Relaxed structures: P2/c ScTaO4(010) on R-3c AlF3(01-12)

1 cell of ScTaO4(010) on 1 of AlF3(01-12), with [100] along [2-1-10]; the film is strained by +0.5% and −2.8% in the plane and +1.2% along its normal. The learned potential PET-MAD placed the film on the substrate, for up to three pairs of terminations. DFT then relaxed up to 6 Å on each side of the interface, with the rest of the substrate held and the rest of the film rigid, and the same atoms of each slab alone.

The interface (12 Al, 36 F, 32 O, 8 Sc and 8 Ta atoms), relaxed in r2SCAN+rVV10:
96
Lattice="4.7951 0 0 0 4.9969 0 0 0 57.6" pbc="T T F"
F 4.311 1.122 6.875
F 1.106 4.502 8.201
F 1.519 2.048 8.256
Al 0.034 0.986 8.457
Al 2.393 3.463 8.806
F 3.426 4.879 8.919
F 3.85 2.482 8.967
F 0.468 0.884 10.311
F 1.852 3.39 10.45
F 3.835 4.304 11.748
F 3.352 1.811 11.751
Al 0.007 0.793 12.071
Al 2.402 3.288 12.15
F 0.957 2.273 12.467
F 1.441 4.771 12.467
F 4.311 0.692 13.847
F 2.882 3.191 13.847
F 1.441 1.61 15.226
F 0.957 4.108 15.226
Al 0 0.593 15.575
Al 2.398 3.092 15.575
F 3.839 2.075 15.925
F 3.354 4.573 15.925
F 0.484 0.494 17.304
F 1.913 2.993 17.304
F 3.354 1.412 18.683
F 3.839 3.911 18.683
Al 0 0.395 19.032
Al 2.398 2.894 19.032
F 0.957 1.877 19.382
F 1.441 4.376 19.382
F 4.311 0.297 20.761
F 2.882 2.795 20.761
F 1.433 1.218 22.124
F 0.944 3.721 22.14
Al 4.792 0.207 22.518
Al 2.385 2.703 22.471
F 3.825 1.69 22.845
F 3.342 4.184 22.844
F 1.836 2.581 24.19
F 0.512 0.141 24.252
F 3.809 3.575 25.437
F 3.364 1.006 25.471
Al 2.423 2.508 25.849
Al 4.736 4.989 26.029
F 1.393 3.929 26.29
F 1.061 1.391 26.43
F 3.299 2.368 27.38
O 4.103 4.886 27.921
O 1.329 2.914 28.668
Sc 2.621 1.3 28.927
Ta 0.083 3.944 29.431
O 1.101 0.524 29.993
O 3.735 2.456 30.033
O 3.644 4.975 30.934
O 1.006 3.083 31.251
Ta 0.021 1.47 31.599
Sc 2.441 3.965 32.362
O 1.254 0.645 32.757
O 3.536 2.227 32.763
O 3.562 4.737 34.048
O 1.278 3.17 34.051
Sc 2.417 1.454 34.411
Ta 0.019 3.952 35.224
O 1.076 0.546 35.677
O 3.764 2.358 35.676
O 1.074 3.046 36.854
O 3.759 4.86 36.851
Ta 0.019 1.454 37.304
Sc 2.416 3.954 38.119
O 1.276 0.671 38.479
O 3.561 2.24 38.48
O 1.278 3.17 39.794
O 3.562 4.737 39.791
Sc 2.417 1.454 40.154
Ta 0.019 3.952 40.967
O 1.076 0.546 41.42
O 3.764 2.358 41.419
O 1.074 3.046 42.598
O 3.759 4.86 42.594
Ta 0.019 1.454 43.047
Sc 2.416 3.954 43.862
O 1.276 0.671 44.223
O 3.561 2.24 44.223
O 1.277 3.16 45.516
O 3.562 4.747 45.511
Sc 2.417 1.454 45.911
Ta 0.019 3.953 46.666
O 1.081 0.518 47.157
O 3.755 2.386 47.157
O 1.099 3.004 48.305
O 3.728 4.903 48.299
Ta 0.014 1.456 48.853
Sc 2.413 3.957 49.391
O 1.161 0.487 49.958
O 3.657 2.421 49.955

The strained slab of P2/c ScTaO4(010) alone (32 O, 8 Sc and 8 Ta atoms), relaxed in r2SCAN+rVV10:
48
Lattice="4.7951 0 0 0 4.9969 0 0 0 35.84" pbc="T T F"
O 3.526 0.189 7.097
O 1.036 3.27 7.098
Sc 2.281 1.729 7.639
Ta 4.679 4.228 8.203
O 0.97 0.788 8.743
O 3.592 2.672 8.744
O 3.621 0.159 9.9
O 0.941 3.3 9.901
Ta 4.679 1.729 10.38
Sc 2.282 4.227 11.148
O 1.14 0.939 11.535
O 3.423 2.52 11.536
O 3.426 0.014 12.832
O 1.142 3.444 12.836
Sc 2.281 1.728 13.195
Ta 4.678 4.226 14.009
O 0.94 0.819 14.461
O 3.627 2.632 14.46
O 3.623 0.137 15.636
O 0.938 3.319 15.639
Ta 4.678 1.727 16.089
Sc 2.28 4.227 16.904
O 1.14 0.944 17.264
O 3.425 2.513 17.265
O 3.426 0.014 18.575
O 1.142 3.444 18.579
Sc 2.281 1.728 18.938
Ta 4.678 4.226 19.752
O 0.94 0.819 20.204
O 3.627 2.632 20.203
O 3.623 0.137 21.379
O 0.938 3.319 21.382
Ta 4.678 1.727 21.832
Sc 2.28 4.227 22.647
O 1.14 0.944 23.007
O 3.425 2.513 23.008
O 3.425 0.024 24.296
O 1.141 3.434 24.3
Sc 2.281 1.728 24.695
Ta 4.678 4.227 25.45
O 0.945 0.792 25.942
O 3.619 2.66 25.941
O 3.592 0.18 27.083
O 0.963 3.278 27.089
Ta 4.673 1.729 27.637
Sc 2.277 4.231 28.176
O 1.025 0.761 28.742
O 3.521 2.695 28.74
